Relaxed point defects in SnCa3Se4 (Pmmm)

Each is one defect in a periodic cell, named by the atoms that it adds and removes. Nearby atoms may have rearranged, and its site needn't be the most stable one. Unless it was free, the lattice is the bulk crystal's, which may come from another functional.

One Se vacancy (Ca18Se23Sn6, charge +2), relaxed in r2SCAN+rVV10:
47
Lattice="0 5.9367 -8.4336 0 -5.9367 -8.4336 -12.5936 0 0" pbc="T T T"
Se -10.517 0.013 -14.733
Se -6.302 0.014 -14.739
Se -2.088 0.02 -14.734
Ca -8.37 -0.002 -12.654
Ca -4.229 0 -12.655
Ca -0.003 -0.001 -12.653
Se -0.003 -2.97 -12.606
Se -8.345 2.967 -12.621
Se -4.257 2.968 -12.622
Ca -10.351 -2.972 -10.704
Ca -2.247 -2.971 -10.703
Se -10.512 -0.022 -10.573
Se -6.297 -0.015 -10.569
Se -2.083 -0.016 -10.574
Ca -10.458 2.968 -10.584
Ca -2.143 2.97 -10.585
Ca -6.299 -2.971 -10.513
Ca -6.299 2.966 -10.491
Se -8.496 -2.982 -8.438
Se -4.103 -2.979 -8.439
Sn -8.388 0.016 -8.438
Sn -4.215 0.015 -8.44
Sn -0.007 0.143 -8.431
Se -8.44 2.955 -8.438
Se -4.16 2.957 -8.437
Se -0.004 2.989 -8.438
Sn -0.005 5.831 -8.438
Ca -6.3 -2.97 -6.363
Ca -6.3 2.967 -6.385
Se -10.516 -0.015 -6.299
Se -6.302 -0.011 -6.304
Se -2.088 -0.015 -6.302
Ca -10.458 2.968 -6.291
Ca -2.143 2.972 -6.291
Ca -10.353 -2.972 -6.174
Ca -2.249 -2.97 -6.172
Se -0.003 -2.967 -4.27
Se -8.343 2.968 -4.254
Se -4.255 2.969 -4.254
Ca -8.369 -0.001 -4.22
Ca -4.23 0 -4.221
Ca -0.003 0 -4.219
Se -10.509 0.014 -2.142
Se -6.297 0.009 -2.136
Se -2.088 0.012 -2.144
Sn -8.388 0.002 -0.002
Sn -4.216 0.001 -0.005

One Se vacancy (Ca18Se23Sn6, charge -2), loosely relaxed in r2SCAN+rVV10:
47
Lattice="0 5.9367 -8.4336 0 -5.9367 -8.4336 -12.5936 0 0" pbc="T T T"
Sn -11.744 -0.037 -15.657
Sn -9.135 0.074 -15.645
Se -6.362 -0.002 -14.811
Se -2.055 0.005 -14.795
Ca -4.196 -0.002 -12.756
Ca -8.365 0.003 -12.575
Ca -0.045 -0.011 -12.601
Se -10.501 0 -10.663
Ca -6.311 -3.015 -10.577
Ca -2.083 -3.011 -10.582
Se -6.238 -0.004 -10.645
Se -2.16 0.001 -10.641
Ca -6.306 3.002 -10.582
Ca -2.076 3.012 -10.579
Ca -10.5 -3.11 -10.531
Ca -10.491 3.09 -10.537
Se -8.362 -2.995 -8.474
Se -4.2 -2.972 -8.492
Se -0.04 -2.914 -8.491
Sn -8.396 0.005 -8.511
Sn -4.196 0.009 -8.47
Sn -0.033 0 -8.509
Se -8.352 2.894 -8.498
Se -4.189 2.953 -8.49
Se -0.024 2.968 -8.481
Ca -6.312 -2.981 -6.389
Ca -2.079 -2.987 -6.393
Ca -10.504 -2.903 -6.389
Se -10.505 0.002 -6.352
Ca -10.485 2.909 -6.389
Ca -6.312 2.973 -6.395
Ca -2.073 2.99 -6.39
Se -6.293 -0.001 -6.344
Se -2.11 0.003 -6.346
Se -8.384 -2.973 -4.264
Se -4.197 -2.988 -4.289
Se -0.004 -2.985 -4.267
Ca -4.201 -0.002 -4.262
Se -8.387 2.983 -4.265
Se -4.202 2.986 -4.29
Se -0.006 2.973 -4.259
Ca -8.396 -0.001 -4.216
Ca -0.003 -0.002 -4.223
Se -10.498 -0.007 -2.366
Se -6.24 -0.006 -2.215
Se -2.159 -0.001 -2.218
Sn -4.189 0.005 -0.229

One Se vacancy (Ca18Se23Sn6, charge +1, atomic moments summing to 0.3 μB), relaxed in r2SCAN+rVV10:
47
Lattice="0 5.9367 -8.4336 0 -5.9367 -8.4336 -12.5936 0 0" pbc="T T T"
Se -10.501 0.007 -14.722
Se -6.302 0.01 -14.729
Se -2.103 0.009 -14.722
Ca -8.387 0 -12.653
Ca -4.213 0.001 -12.653
Ca -0.002 0.001 -12.653
Se -0.004 -2.968 -12.615
Se -8.374 2.968 -12.645
Se -4.228 2.969 -12.644
Ca -10.418 -2.969 -10.633
Ca -2.182 -2.969 -10.634
Se -10.497 -0.008 -10.584
Se -6.298 -0.009 -10.578
Se -2.099 -0.006 -10.586
Ca -10.487 2.967 -10.559
Ca -2.112 2.969 -10.558
Ca -6.299 -2.97 -10.526
Ca -6.299 2.966 -10.519
Sn -8.399 -5.931 -8.436
Sn -0.004 -5.841 -8.437
Se -8.464 -2.988 -8.435
Se -4.136 -2.984 -8.44
Sn -0.007 -0.094 -8.434
Sn -8.399 0.032 -8.436
Sn -4.201 0.029 -8.44
Se -8.418 2.95 -8.438
Se -4.183 2.954 -8.438
Se -0.004 2.972 -8.439
Ca -6.301 2.967 -6.357
Ca -6.3 -2.969 -6.35
Se -10.501 -0.006 -6.289
Se -6.302 -0.004 -6.296
Se -2.104 -0.005 -6.288
Ca -10.49 2.966 -6.319
Ca -2.113 2.968 -6.318
Ca -10.42 -2.969 -6.241
Ca -2.182 -2.968 -6.241
Se -0.004 -2.967 -4.258
Ca -8.387 0 -4.221
Ca -4.213 0.001 -4.221
Ca -0.003 0.001 -4.222
Se -8.373 2.969 -4.232
Se -4.227 2.97 -4.232
Se -10.496 0.006 -2.153
Se -2.099 0.006 -2.154
Se -6.298 0.005 -2.145
Sn -4.201 0.003 -0.005

One Se vacancy (Ca18Se23Sn6, charge -1, atomic moments summing to 0.5 μB), loosely relaxed in r2SCAN+rVV10:
47
Lattice="0 5.9367 -8.4336 0 -5.9367 -8.4336 -12.5936 0 0" pbc="T T T"
Sn -8.943 0.248 -15.895
Sn -11.751 0.03 -15.716
Se -6.368 -0.002 -14.776
Se -2.025 0.01 -14.773
Se -8.43 -2.901 -12.727
Se 0 -2.927 -12.704
Ca -4.182 0.002 -12.723
Ca -8.367 0.047 -12.587
Ca -0.071 0.024 -12.573
Se -10.497 0.007 -10.666
Ca -10.531 -3.075 -10.561
Ca -6.301 -3.03 -10.614
Ca -2.072 -3.023 -10.569
Se -6.262 -0.011 -10.635
Se -2.155 -0.001 -10.612
Ca -6.291 2.984 -10.607
Ca -2.088 3.002 -10.578
Ca -10.516 3.077 -10.559
Se -4.216 -3.125 -8.515
Sn -0.038 0.003 -8.496
Sn -8.401 0.059 -8.489
Sn -4.199 0.108 -8.452
Se -8.357 2.782 -8.516
Se -4.209 2.811 -8.474
Se -0.037 2.87 -8.506
Se -8.396 -3.259 -8.435
Se -12.59 -3.055 -8.444
Ca -6.291 -2.977 -6.361
Ca -2.081 -2.99 -6.397
Ca -10.525 2.922 -6.419
Ca -6.308 2.952 -6.373
Ca -2.074 2.984 -6.391
Ca -10.522 -2.827 -6.327
Se -10.502 0.047 -6.335
Se -6.319 0.002 -6.331
Se -2.095 0.007 -6.331
Se -4.19 -2.985 -4.291
Se -0.013 -2.958 -4.264
Se -8.393 -2.949 -4.262
Ca -4.204 0.004 -4.262
Se -4.197 2.993 -4.291
Ca -8.404 0.028 -4.198
Ca -0.002 0.03 -4.201
Se -10.496 0.006 -2.308
Se -6.248 -0.008 -2.211
Se -2.163 0 -2.222
Sn -4.169 0.119 -0.234

One Se vacancy (Ca18Se23Sn6, charge -3, atomic moments summing to 0.5 μB), loosely relaxed in r2SCAN+rVV10:
47
Lattice="0 5.9367 -8.4336 0 -5.9367 -8.4336 -12.5936 0 0" pbc="T T T"
Sn -8.685 0.035 -16.792
Sn -10.75 0.006 -14.943
Se -6.347 0.002 -14.716
Se -2.221 0 -14.731
Ca -8.479 0.004 -12.749
Ca -4.25 -0.006 -12.708
Ca -0.125 0.008 -12.665
Se -10.53 -0.001 -10.665
Ca -10.548 -3.023 -10.55
Ca -6.327 -3.025 -10.601
Ca -2.1 -3.027 -10.555
Se -6.355 0 -10.634
Se -2.187 0 -10.604
Ca -6.331 3.009 -10.602
Ca -2.1 3.014 -10.554
Ca -10.547 3.027 -10.545
Sn -4.177 -5.852 -8.519
Se -4.222 -3.073 -8.473
Se -0.037 -2.959 -8.486
Se -8.394 -2.921 -8.497
Sn -8.439 0.02 -8.53
Sn -0.036 -0.001 -8.483
Sn -4.239 0.092 -8.472
Se -8.39 2.873 -8.495
Se -4.23 2.852 -8.468
Se -0.038 2.957 -8.483
Ca -6.339 -3.001 -6.368
Ca -2.067 -3.04 -6.386
Ca -10.536 -2.895 -6.419
Se -6.337 0.003 -6.352
Ca -10.536 2.888 -6.409
Ca -6.343 2.987 -6.364
Ca -2.066 3.023 -6.383
Se -10.555 -0.002 -6.271
Se -2.123 0.001 -6.348
Se -8.419 -2.959 -4.263
Se -4.221 -2.981 -4.274
Ca -4.179 -0.007 -4.289
Se -8.418 2.968 -4.258
Se -4.222 2.971 -4.275
Se -0.056 -2.931 -4.216
Ca -8.408 0.005 -4.225
Ca -0.049 0.008 -4.17
Se -0.056 2.947 -4.217
Se -10.492 0.004 -2.25
Se -6.207 -0.003 -2.323
Se -2.182 -0.002 -2.196

One Ca vacancy (Ca17Se24Sn6, charge -2), relaxed in r2SCAN+rVV10:
47
Lattice="0 5.9367 -8.4336 0 -5.9367 -8.4336 -12.5936 0 0" pbc="T T T"
Sn -8.447 0.001 -16.819
Sn -4.15 0.001 -16.819
Sn -0.005 0.013 -16.795
Se -10.443 0.002 -14.791
Se -2.153 0.002 -14.788
Se -6.299 0.005 -14.672
Se -8.395 -2.958 -12.657
Se -4.198 -2.958 -12.655
Ca -8.441 0.001 -12.653
Ca -4.152 0.001 -12.653
Se -8.394 2.96 -12.655
Se -4.198 2.961 -12.654
Ca -10.53 -2.946 -10.586
Ca -2.061 -2.945 -10.587
Se -6.294 -0.004 -10.635
Ca -10.53 2.947 -10.585
Ca -2.061 2.946 -10.586
Ca -6.296 -2.99 -10.538
Se -10.439 0 -10.521
Se -2.152 0 -10.516
Ca -6.295 2.988 -10.538
Sn -8.445 0.003 -8.495
Sn -4.152 0.003 -8.495
Sn -0.001 0.01 -8.507
Se -8.419 -2.969 -8.44
Se -4.173 -2.972 -8.437
Se 0.001 -2.983 -8.437
Se -8.416 2.966 -8.44
Se -4.174 2.967 -8.437
Se 0.001 2.954 -8.439
Ca -10.532 -2.991 -6.289
Ca -2.062 -2.99 -6.289
Ca -6.297 -2.946 -6.34
Se -10.489 0.002 -6.317
Se -2.109 0.002 -6.314
Ca -6.296 2.949 -6.34
Ca -10.532 2.989 -6.291
Ca -2.062 2.989 -6.29
Se -6.298 0.004 -6.211
Se 0.001 -2.912 -4.221
Ca -8.406 0.001 -4.223
Ca -4.187 0.002 -4.224
Ca 0 0 -4.222
Se 0.001 2.913 -4.22
Se -6.294 -0.003 -2.233
Se -10.482 0 -2.132
Se -2.106 0 -2.129

One Ca vacancy (Ca17Se24Sn6, charge -3, atomic moments summing to 0.5 μB), relaxed in r2SCAN+rVV10:
47
Lattice="0 5.9367 -8.4336 0 -5.9367 -8.4336 -12.5936 0 0" pbc="T T T"
Sn -8.529 -0.001 -16.806
Sn -4.208 -0.002 -16.806
Sn -0.117 -0.002 -16.676
Se -10.45 0.004 -14.758
Se -2.219 0.004 -14.752
Se -6.299 0.005 -14.673
Se -4.194 -2.963 -12.654
Ca -8.422 0.001 -12.665
Ca -4.171 0 -12.637
Se -4.194 2.963 -12.649
Ca -2.045 -2.952 -10.562
Ca -10.545 -2.945 -10.565
Se -10.376 -0.004 -10.553
Se -6.294 -0.004 -10.632
Ca -10.544 2.943 -10.564
Ca -2.043 2.951 -10.562
Ca -6.297 -2.99 -10.541
Se -2.142 -0.003 -10.547
Ca -6.296 2.99 -10.54
Sn -12.476 0.002 -8.633
Sn -8.385 0.005 -8.504
Sn -4.066 0.003 -8.503
Se -8.411 -2.969 -8.439
Se -4.181 -2.969 -8.438
Se 0 -2.969 -8.44
Se -8.41 2.967 -8.439
Se -4.182 2.967 -8.438
Se 0 2.967 -8.44
Ca -10.55 -2.982 -6.316
Ca -2.046 -2.99 -6.311
Ca -6.296 -2.944 -6.337
Se -10.469 0.002 -6.314
Se -2.111 0.002 -6.313
Ca -6.297 2.947 -6.337
Ca -10.552 2.986 -6.315
Ca -2.047 2.993 -6.311
Se -6.293 0.003 -6.217
Se -8.4 -2.973 -4.224
Se 0.001 -2.91 -4.219
Ca -8.411 0.001 -4.222
Ca -4.182 0 -4.225
Ca -0.001 0 -4.226
Se 0.001 2.911 -4.22
Se -8.4 2.974 -4.229
Se -6.3 -0.002 -2.228
Se -10.484 -0.001 -2.135
Se -2.122 -0.002 -2.133

One Sn vacancy (Ca18Se24Sn5, charge -2), loosely relaxed in r2SCAN+rVV10:
47
Lattice="0 5.9367 -8.4336 0 -5.9367 -8.4336 -12.5936 0 0" pbc="T T T"
Se -10.45 0.003 -14.696
Se -6.297 -0.002 -14.715
Se -2.147 0.004 -14.694
Ca -8.396 0 -12.668
Ca -4.197 -0.001 -12.666
Ca 0.001 0.003 -12.721
Ca -6.295 -2.994 -10.555
Se -10.489 -0.002 -10.603
Se -6.295 -0.003 -10.565
Se -2.095 -0.001 -10.601
Ca -6.295 2.987 -10.555
Ca -10.526 -3.01 -10.516
Ca -2.062 -3.011 -10.518
Ca -10.526 3.008 -10.517
Ca -2.063 3.008 -10.517
Sn -8.535 -5.928 -8.436
Sn -4.059 -5.902 -8.438
Se -12.592 -2.99 -8.436
Se -8.387 -2.971 -8.437
Se -4.201 -2.996 -8.439
Sn -12.592 -0.004 -8.438
Sn -8.437 0.008 -8.436
Sn -4.154 0.035 -8.438
Se -4.204 2.926 -8.438
Se -12.592 2.99 -8.44
Se -8.386 2.951 -8.437
Ca -10.526 -3.008 -6.358
Ca -2.064 -3.009 -6.357
Ca -10.528 3.008 -6.359
Ca -2.063 3.009 -6.359
Ca -6.295 -2.995 -6.322
Se -10.494 0.002 -6.273
Se -6.296 0 -6.31
Se -2.102 0.003 -6.273
Ca -6.296 2.985 -6.32
Se -12.591 -2.966 -4.221
Se -8.389 -2.968 -4.222
Se -4.201 -2.969 -4.221
Ca -12.592 0.003 -4.155
Ca -8.394 0 -4.208
Ca -4.194 -0.001 -4.207
Se -12.591 2.971 -4.221
Se -8.389 2.969 -4.221
Se -4.201 2.967 -4.221
Se -10.444 -0.002 -2.181
Se -6.293 -0.002 -2.161
Se -2.14 -0.001 -2.181

One interstitial Se atom (Ca18Se25Sn6, charge -2), loosely relaxed in r2SCAN+rVV10:
49
Lattice="0 5.9367 -8.4336 0 -5.9367 -8.4336 -12.5936 0 0" pbc="T T T"
Se -6.278 0.01 -14.696
Se -2.128 0.022 -14.703
Se -10.494 -0.308 -14.483
Ca -4.196 0.038 -12.669
Ca -8.354 -0.064 -12.628
Ca -0.047 -0.062 -12.639
Se -8.323 2.888 -12.612
Se -0.074 2.886 -12.618
Se -4.193 3.01 -12.57
Ca -10.515 -2.924 -10.829
Ca -6.203 -2.939 -10.599
Ca -2.191 -2.946 -10.602
Se -10.503 -0.067 -10.596
Se -6.248 0.041 -10.609
Se -2.148 0.034 -10.61
Ca -10.498 2.83 -10.517
Ca -6.304 3.003 -10.502
Ca -2.091 3.001 -10.504
Se -10.464 -4.095 -8.448
Se -4.186 -2.868 -8.43
Se -7.841 -2.66 -8.408
Se -0.509 -2.672 -8.438
Sn -4.2 -0.158 -8.434
Sn -8.31 -0.064 -8.425
Sn -0.102 -0.058 -8.438
Se -12.591 2.978 -8.438
Se -8.403 2.964 -8.435
Se -4.201 3.106 -8.433
Sn -8.554 5.916 -8.424
Sn -4.194 5.875 -8.434
Ca -10.499 2.83 -6.359
Ca -6.305 3 -6.361
Ca -2.096 3.008 -6.368
Ca -2.187 -2.944 -6.266
Se -10.498 -0.066 -6.277
Se -6.242 0.041 -6.254
Se -2.159 0.042 -6.264
Ca -6.19 -2.948 -6.248
Ca -10.493 -2.923 -6.059
Se -8.327 2.889 -4.25
Se -0.081 2.888 -4.264
Se -4.199 3.008 -4.289
Ca -8.352 -0.064 -4.237
Ca -0.054 -0.067 -4.245
Ca -4.198 0.042 -4.193
Se -10.503 -0.307 -2.402
Se -6.277 0.022 -2.168
Se -2.115 0.009 -2.167
Sn -12.397 0.002 -0.018

One interstitial Se atom (Ca18Se25Sn6, charge -1, atomic moments summing to 0.6 μB), loosely relaxed in r2SCAN+rVV10:
49
Lattice="0 5.9367 -8.4336 0 -5.9367 -8.4336 -12.5936 0 0" pbc="T T T"
Se -6.303 -0.001 -14.714
Se -2.103 0.008 -14.727
Se -10.499 -0.234 -14.534
Ca -4.194 0.015 -12.677
Ca -8.349 -0.069 -12.629
Ca -0.061 -0.066 -12.639
Se -8.32 2.889 -12.574
Se -0.106 2.887 -12.574
Se -4.19 2.985 -12.554
Ca -10.551 -2.958 -10.956
Ca -6.191 -2.966 -10.653
Ca -2.219 -2.962 -10.628
Se -10.498 -0.091 -10.603
Se -6.255 0.01 -10.602
Se -2.138 0.009 -10.597
Ca -10.51 2.851 -10.501
Ca -6.296 2.986 -10.488
Ca -2.105 2.993 -10.48
Se -0.526 -2.746 -8.455
Sn -12.347 -5.876 -8.436
Se -10.311 -3.752 -8.434
Se -4.218 -2.879 -8.434
Se -7.794 -2.702 -8.415
Sn -4.2 -0.167 -8.435
Sn -8.331 -0.07 -8.429
Sn -0.067 -0.131 -8.436
Se -8.413 3.015 -8.434
Se -12.583 3.1 -8.439
Se -4.207 3.097 -8.434
Sn -8.565 5.898 -8.427
Sn -4.186 5.879 -8.436
Ca -10.512 2.848 -6.371
Ca -6.302 2.985 -6.376
Ca -2.111 2.994 -6.395
Ca -2.205 -2.965 -6.256
Se -10.496 -0.092 -6.264
Se -6.256 0.013 -6.263
Se -2.145 0.008 -6.278
Ca -6.178 -2.97 -6.202
Ca -10.523 -2.953 -5.911
Se -8.331 2.889 -4.284
Se -0.114 2.888 -4.308
Se -4.201 2.984 -4.315
Ca -8.346 -0.065 -4.231
Ca -0.066 -0.07 -4.238
Ca -4.192 0.015 -4.191
Se -10.506 -0.228 -2.341
Se -6.292 0.005 -2.152
Se -2.096 0.004 -2.14

One interstitial Ca atom (Ca19Se24Sn6, charge +2), loosely relaxed in r2SCAN+rVV10:
49
Lattice="0 5.9367 -8.4336 0 -5.9367 -8.4336 -12.5936 0 0" pbc="T T T"
Se -6.262 -0.031 -14.748
Se -2.139 -0.036 -14.749
Se -10.5 0.043 -14.418
Se -8.332 -2.912 -12.694
Se -0.061 -2.912 -12.694
Se -4.197 2.897 -12.698
Ca -4.2 -0.073 -12.611
Ca -8.346 0.068 -12.594
Ca -0.052 0.068 -12.59
Ca -10.493 -2.726 -10.82
Se -6.267 -0.03 -10.576
Se -2.125 -0.03 -10.575
Ca -6.229 2.904 -10.571
Ca -2.165 2.905 -10.57
Ca -10.493 3.076 -10.557
Ca -6.3 -2.954 -10.534
Ca -2.092 -2.954 -10.536
Se -10.491 0.123 -10.541
Sn -4.199 -5.88 -8.433
Ca -10.492 -4.825 -8.433
Se -4.196 -3.017 -8.435
Se -12.488 -2.806 -8.436
Se -8.5 -2.806 -8.43
Sn -12.56 -0.062 -8.432
Sn -8.424 -0.064 -8.435
Sn -4.196 0.027 -8.435
Se -4.198 2.941 -8.434
Se -8.315 3.039 -8.434
Se -0.078 3.042 -8.434
Sn -7.911 5.607 -8.441
Sn -0.481 5.611 -8.433
Ca -6.301 -2.951 -6.336
Ca -2.092 -2.954 -6.334
Se -6.27 -0.025 -6.292
Se -2.124 -0.027 -6.292
Se -10.497 0.124 -6.33
Ca -6.23 2.908 -6.298
Ca -2.164 2.905 -6.297
Ca -10.496 3.077 -6.31
Ca -10.496 -2.727 -6.046
Ca -4.196 -0.073 -4.258
Ca -8.345 0.068 -4.28
Ca -0.048 0.068 -4.274
Se -8.332 -2.912 -4.174
Se -0.062 -2.912 -4.171
Se -4.198 2.898 -4.172
Se -10.488 0.04 -2.448
Se -6.255 -0.04 -2.125
Se -2.134 -0.038 -2.121

One interstitial Ca atom (Ca19Se24Sn6, charge +1, atomic moments summing to 0.5 μB), loosely relaxed in r2SCAN+rVV10:
49
Lattice="0 5.9367 -8.4336 0 -5.9367 -8.4336 -12.5936 0 0" pbc="T T T"
Se -2.155 -0.023 -14.781
Se -6.227 0.085 -14.485
Se -10.565 0.048 -14.372
Se -8.367 -2.885 -12.7
Se -0.083 -2.915 -12.682
Se -4.184 2.949 -12.674
Ca -4.169 -0.027 -12.558
Ca -8.383 0.09 -12.568
Ca -0.093 0.06 -12.574
Ca -10.508 -2.777 -10.775
Ca -6.312 -2.935 -10.561
Se -6.29 0.019 -10.552
Ca -2.162 2.924 -10.557
Ca -6.265 2.98 -10.555
Ca -10.527 3.076 -10.562
Ca -2.095 -2.966 -10.531
Se -2.116 -0.025 -10.539
Se -10.526 0.101 -10.542
Sn -4.3 -5.842 -8.432
Ca -10.192 -5.045 -8.433
Se -4.19 -3.1 -8.434
Se -12.418 -2.901 -8.434
Se -8.466 -2.85 -8.431
Sn -12.529 -0.12 -8.434
Sn -8.427 -0.023 -8.437
Sn -4.238 0.082 -8.436
Se -4.205 2.841 -8.434
Se -8.488 2.903 -8.433
Se -0.093 3.045 -8.433
Sn -7.519 5.438 -8.439
Sn -0.424 5.668 -8.432
Ca -2.095 -2.965 -6.338
Ca -6.314 -2.931 -6.309
Se -6.287 0.025 -6.319
Se -2.114 -0.023 -6.327
Se -10.532 0.101 -6.328
Ca -2.161 2.921 -6.309
Ca -6.265 2.981 -6.313
Ca -10.528 3.075 -6.305
Ca -10.511 -2.777 -6.092
Ca -4.167 -0.026 -4.314
Ca -8.38 0.091 -4.306
Ca -0.088 0.061 -4.29
Se -8.368 -2.885 -4.168
Se -0.085 -2.915 -4.182
Se -4.183 2.95 -4.196
Se -10.552 0.048 -2.496
Se -6.218 0.079 -2.385
Se -2.149 -0.024 -2.088

One interstitial Sn atom (Ca18Se24Sn7, charge +4), relaxed in r2SCAN+rVV10:
49
Lattice="0 5.9367 -8.4336 0 -5.9367 -8.4336 -12.5936 0 0" pbc="T T T"
Se -6.242 -0.015 -14.807
Se -2.151 -0.021 -14.813
Se -10.561 0.164 -14.763
Ca -4.199 0.004 -12.652
Sn -10.486 1.532 -12.657
Ca -7.999 -0.234 -12.64
Ca -0.391 -0.23 -12.643
Ca -10.493 -2.961 -10.631
Ca -6.229 -3.024 -10.565
Ca -2.165 -3.016 -10.565
Se -10.451 0.136 -10.563
Se -6.232 -0.028 -10.486
Se -2.161 -0.018 -10.491
Ca -6.214 2.914 -10.468
Ca -2.176 2.922 -10.469
Ca -10.488 3.304 -10.064
Se -0.081 -3.138 -8.551
Sn -8.293 -5.812 -8.545
Sn -0.105 -5.807 -8.543
Se -8.314 -3.141 -8.548
Se -4.197 -2.895 -8.461
Sn -4.193 5.792 -8.453
Sn -4.199 -0.15 -8.408
Se -4.196 3.046 -8.402
Sn -8.29 0.141 -8.315
Sn -0.106 0.142 -8.32
Se -8.308 2.806 -8.321
Se -0.083 2.814 -8.33
Ca -10.499 -2.63 -6.817
Ca -6.223 -3.015 -6.4
Ca -2.17 -3.018 -6.399
Se -6.372 -0.069 -6.266
Se -2.02 -0.077 -6.269
Ca -6.227 2.919 -6.299
Ca -2.163 2.915 -6.301
Se -10.497 0.118 -6.238
Ca -10.497 2.981 -6.24
Se -4.195 -2.971 -4.219
Se -12.564 -2.935 -4.21
Se -8.412 -2.93 -4.209
Ca -4.2 -0.025 -4.216
Ca -12.558 0.082 -4.215
Ca -8.433 0.083 -4.216
Se -4.196 2.942 -4.216
Se -8.373 2.96 -4.222
Se -0.023 2.96 -4.218
Se -6.373 -0.084 -2.158
Se -2.017 -0.071 -2.156
Se -10.496 0.113 -2.196

One interstitial Sn atom (Ca18Se24Sn7, charge +2), relaxed in r2SCAN+rVV10:
49
Lattice="0 5.9367 -8.4336 0 -5.9367 -8.4336 -12.5936 0 0" pbc="T T T"
Se -6.293 0 -14.765
Se -2.1 -0.01 -14.766
Se -10.497 -0.085 -14.385
Se -0.048 -2.951 -12.655
Se -8.345 -2.95 -12.658
Se -4.197 -2.996 -12.609
Ca -8.345 0.029 -12.572
Ca -4.198 -0.032 -12.626
Ca -0.049 0.031 -12.568
Ca -10.494 -2.811 -10.687
Se -6.25 -0.002 -10.586
Se -2.142 0.01 -10.587
Ca -6.24 2.924 -10.585
Ca -2.155 2.929 -10.586
Ca -10.495 2.981 -10.602
Ca -6.293 -2.922 -10.53
Ca -2.099 -2.914 -10.53
Se -10.489 0.061 -10.536
Sn -4.198 -5.889 -8.432
Sn -10.49 -4.989 -8.439
Se -4.198 -2.979 -8.435
Se -12.586 -2.709 -8.427
Se -8.405 -2.71 -8.439
Sn -8.396 -0.034 -8.434
Sn -4.196 0.027 -8.436
Sn -0.004 -0.029 -8.422
Se -4.196 2.992 -8.435
Se -8.311 3.067 -8.433
Se -0.085 3.072 -8.439
Sn -7.935 5.621 -8.439
Sn -0.45 5.622 -8.437
Ca -6.295 -2.917 -6.341
Ca -2.102 -2.922 -6.338
Se -6.253 0.009 -6.282
Se -2.145 0.001 -6.281
Se -10.499 0.063 -6.325
Ca -6.24 2.929 -6.284
Ca -2.154 2.924 -6.284
Ca -10.497 2.986 -6.27
Ca -10.496 -2.815 -6.181
Se -4.199 -2.998 -4.263
Ca -8.342 0.032 -4.298
Ca -0.052 0.031 -4.292
Se -8.346 -2.953 -4.215
Se -0.048 -2.951 -4.213
Ca -4.197 -0.032 -4.243
Se -10.487 -0.098 -2.49
Se -6.285 -0.016 -2.109
Se -2.103 -0.002 -2.102

One interstitial Sn atom (Ca18Se24Sn7, charge +3, atomic moments summing to 0.7 μB), loosely relaxed in r2SCAN+rVV10:
49
Lattice="0 5.9367 -8.4336 0 -5.9367 -8.4336 -12.5936 0 0" pbc="T T T"
Se -6.248 -0.012 -14.791
Se -2.148 -0.013 -14.796
Se -10.538 0.066 -14.837
Ca -4.198 0.008 -12.651
Sn -10.488 1.535 -12.669
Se -4.197 2.959 -12.651
Ca -8.039 -0.23 -12.641
Ca -0.356 -0.228 -12.638
Ca -10.491 -2.973 -10.621
Ca -6.229 -3.013 -10.562
Ca -2.162 -3.009 -10.565
Se -6.24 -0.02 -10.501
Se -2.156 -0.017 -10.501
Se -10.469 0.051 -10.495
Ca -6.226 2.939 -10.492
Ca -2.168 2.94 -10.495
Ca -10.492 3.246 -10.12
Sn -8.302 -5.817 -8.523
Sn -0.096 -5.815 -8.522
Se -8.318 -3.107 -8.539
Se -0.07 -3.105 -8.54
Sn -4.195 5.812 -8.469
Se -4.193 -2.897 -8.449
Sn -4.201 -0.129 -8.392
Se -4.196 3.044 -8.41
Sn -8.302 0.134 -8.343
Sn -0.094 0.136 -8.342
Se -8.326 2.839 -8.332
Se -0.071 2.846 -8.336
Ca -10.492 -2.679 -6.77
Ca -6.231 -2.996 -6.371
Ca -2.159 -2.994 -6.369
Se -6.334 -0.035 -6.274
Se -2.058 -0.041 -6.278
Ca -6.234 2.93 -6.303
Ca -2.159 2.927 -6.301
Se -10.496 0.091 -6.245
Ca -10.497 2.967 -6.249
Se -8.296 -2.903 -4.208
Se -0.086 -2.911 -4.209
Ca -12.582 0.043 -4.214
Ca -8.405 0.046 -4.215
Ca -4.199 -0.026 -4.217
Se -8.37 2.939 -4.22
Se -0.023 2.938 -4.215
Se -4.198 2.954 -4.217
Se -6.334 -0.05 -2.152
Se -2.062 -0.041 -2.155
Se -10.493 0.084 -2.181

One interstitial Sn atom (Ca18Se24Sn7, charge +1, atomic moments summing to 0.6 μB), loosely relaxed in r2SCAN+rVV10:
49
Lattice="0 5.9367 -8.4336 0 -5.9367 -8.4336 -12.5936 0 0" pbc="T T T"
Se -6.268 0.026 -14.764
Se -2.127 0.078 -14.55
Se -10.452 -0.108 -14.379
Se -8.326 -2.95 -12.659
Se 0 -2.946 -12.651
Se -4.198 -2.951 -12.634
Ca -8.315 0.026 -12.575
Ca -4.216 0.011 -12.589
Ca -0.003 0.031 -12.546
Ca -10.441 -2.871 -10.635
Ca -2.084 -2.904 -10.567
Se -6.259 0.022 -10.574
Se -2.108 0.04 -10.569
Ca -10.455 2.967 -10.592
Ca -6.252 2.955 -10.565
Ca -2.11 2.965 -10.589
Ca -6.284 -2.917 -10.54
Se -10.451 0.029 -10.542
Sn -4.198 -5.787 -8.426
Sn -10.94 -5.1 -8.438
Se -4.189 -3.099 -8.434
Se -8.377 -2.752 -8.436
Se -0.042 -2.74 -8.426
Sn -8.376 -0.054 -8.435
Sn -12.575 -0.022 -8.431
Sn -4.164 0.138 -8.433
Se -4.165 2.85 -8.435
Se -12.57 2.894 -8.439
Se -8.318 3.117 -8.436
Sn -0.797 5.422 -8.435
Sn -8.093 5.761 -8.441
Ca -6.282 -2.91 -6.328
Ca -2.088 -2.91 -6.299
Se -10.462 0.028 -6.32
Se -6.257 0.032 -6.294
Se -2.121 0.037 -6.3
Ca -10.459 2.965 -6.281
Ca -6.25 2.962 -6.308
Ca -2.11 2.965 -6.28
Ca -10.446 -2.875 -6.235
Ca -8.309 0.028 -4.293
Ca -4.214 0.013 -4.276
Ca -0.005 0.029 -4.322
Se -8.329 -2.952 -4.218
Se -4.197 -2.951 -4.233
Se 0.001 -2.946 -4.216
Se -10.443 -0.109 -2.497
Se -2.122 0.082 -2.318
Se -6.263 0.008 -2.106
